Orthorhombic TaVSn2 from first principles

TaVSn2 was derived from VSn (P6/mmm; itself a constructed crystal) by replacing 50% of the V by Ta in an ordered pattern.

Method
We optimised the atoms and lattice with plane-wave r2SCAN, keeping the symmetry. For comparison we relaxed it with the hybrid HSE06 and PBEsol.

Computing times, on virtual CPUs of a shared AMD EPYC server
Method | k-points | One run
r2SCAN | 7×7×7 | 3.6 min on 1 CPU
PBEsol | 7×7×7 | 2.3 min on 1 CPU
r2SCAN+D3(BJ) | 7×7×7 | 2.2 min on 1 CPU
HSE06 | 7×7×7 | 1.7 min on 16 CPUs
HSEsol | 7×7×7 | 99 s on 16 CPUs
One run is the wall time to compute the 12-atom cell from scratch, at fixed geometry with those k-points, plus any analysis of its bands, orbitals and charges, which differs between methods.

HSE06 tends to make a metal's bands too wide and its moments too large, so a GGA is often nearer to measurement. The density of states is a broadened average over interpolated bands, and can be 20% or more from the value at the Fermi level itself.

Structure
The crystal is orthorhombic (Imm2). Its primitive cell in extended XYZ format, in Å:
12
Lattice="5.6134 0 0 -2.8067 4.8598 4.7329 2.8067 -4.8598 4.7329" pbc="T T T"
Ta 2.825 0 0
Ta 1.418 2.401 4.733
Ta 1.418 -2.401 4.733
V 2.764 0 4.733
V 4.201 -2.425 4.733
V 4.201 2.425 4.733
Sn 0.045 0 0
Sn 5.529 0 4.733
Sn 2.82 -1.617 7.08
Sn 2.82 -1.617 2.386
Sn 2.82 1.617 2.386
Sn 2.82 1.617 7.08

Properties
Formation energy (eV/atom): r2SCAN gives −0.004, HSE06 gives −0.062, PBEsol gives −0.020
Volume per atom (Å³): r2SCAN gives 21.52, HSE06 gives 21.36, PBEsol gives 21.06
Bulk modulus (GPa): PBEsol gives 127
Density of states within 0.4 eV of E_F (states/eV per atom): r2SCAN gives 0.62, HSE06 gives 0.44, PBEsol gives 0.68
Shear modulus (GPa): PBEsol gives 71
Debye temperature from elasticity (K): PBEsol gives 332

It has no band gap in r2SCAN, and the states at the Fermi level are mainly V d and Ta d. It has none in HSE06 or HSEsol either.

Stability
At 0 K, r2SCAN finds no imaginary vibration at the zone centre. Its r2SCAN energy of mixing from VSn and TaSn in the P6/mmm structure is +21 meV/atom.